Relaxed point defects in KAlSi3O8 (P-1)

Each is one defect in a periodic cell, named by the atoms that it adds and removes. Nearby atoms may have rearranged, and its site needn't be the most stable one. Unless it was free, the lattice is the bulk crystal's, which may come from another functional.

One O vacancy (Al8K8O63Si24), relaxed in r2SCAN:
103
Lattice="9.0486 -7.4195 -0.0021 18.2475 -3.7506 -6.7701 -7.3701 18.5851 6.7536" pbc="T T T"
Si 23.749 -8.731 -5.632
Al 19.767 -5.846 -5.417
O 23.666 -7.234 -4.993
O 23.083 -4.679 -4.762
K 18.134 -2.583 -4.812
O 15.864 -4.688 -4.697
O 20.434 -4.43 -4.631
O 19.959 -7.234 -4.369
O 14.784 -2.315 -4.351
O 17.774 0.446 -4.158
Si 14.572 -3.921 -4.051
Si 21.832 -3.938 -4.028
Si 10.913 0.168 -2.762
Si 17.88 0.407 -2.549
O 14.603 -4.03 -2.45
O 12.921 3.349 -2.434
O 16.126 5.921 -2.416
O 10.56 -1.384 -2.322
O 17.61 -1.207 -2.227
O 9.664 1.088 -2.245
O 14.107 -6.801 -2.12
O 12.308 0.584 -2.101
O 19.361 0.764 -2.025
K 7.353 -1.12 -1.881
O 16.462 3.42 -1.868
O 9.076 3.654 -1.88
K 12.755 6.306 -1.895
O 10.875 -3.889 -1.79
K 14.494 -1.291 -1.813
Al 5.748 2.039 -1.362
Al 13.119 1.963 -1.396
Si 16.355 1.872 -1.307
Si 8.952 2.143 -1.252
Al 11.158 9.543 -1.327
O 14.798 1.438 -1.188
Si 16.254 4.883 -1.169
Si 14.333 9.447 -1.152
Si 10.713 -5.377 -1.14
Si 10.748 -2.423 -1.08
Si 8.877 5.082 -1.098
O 9.196 -5.839 -0.954
O 7.434 1.68 -1.03
O 12.8 9.021 -1.016
O 4.914 -2.093 -0.403
O 17.609 5.305 -0.361
O 10.287 5.457 -0.368
O 12.162 -2.072 -0.341
O 14.964 4.945 -0.239
O 13.135 12.499 -0.225
O 9.527 -2.388 -0.064
O 7.645 4.969 -0.107
O 6.78 -5.134 0.206
O 9.712 2.108 0.192
O 5.002 2.29 0.198
O 12.406 2.255 0.181
O 2.335 2.069 0.35
O 7.864 9.365 0.258
O 14.981 9.529 0.345
O 10.501 9.841 0.258
O 7.082 -1.524 0.885
O 12.562 5.836 0.863
Si 11.07 2.419 1.042
O 5.276 5.838 1.029
O 10.735 13.159 0.998
Si 5.576 -2.018 1.084
Si 3.72 2.407 1.137
Si 11.037 5.408 1.083
Si 9.168 9.825 1.128
Si 9.198 12.762 1.143
Si 3.753 5.377 1.167
Al 14.197 5.337 1.273
Al 6.912 5.346 1.412
Al -0.36 5.443 1.407
O 10.914 3.907 1.687
K 7.193 1.208 1.792
O 3.594 3.889 1.81
K 5.459 8.591 1.799
O 8.929 11.294 1.807
K 12.608 8.561 1.855
O 5.843 14.179 2.016
O 2.986 6.437 2.102
O 10.344 6.455 2.101
O 7.674 6.741 2.128
O 0.354 6.866 2.121
O 3.788 1.416 2.424
O 9.277 8.823 2.406
O 2.043 8.87 2.352
O 5.258 11.431 2.397
O 7.013 3.972 2.465
Si 1.762 7.3 2.746
Si 9.06 7.23 2.758
Si 5.34 11.329 3.994
Si -1.914 11.275 4.058
O 1.844 7.233 4.348
O 5.085 9.733 4.314
O 0.075 14.559 4.359
O -0.516 11.772 4.655
O 4.088 12.132 4.67
O -3.172 12.049 4.759
K 1.77 10.013 4.918
O -3.721 14.656 4.915
Al 0.175 13.182 5.423
Si -3.849 16.141 5.584
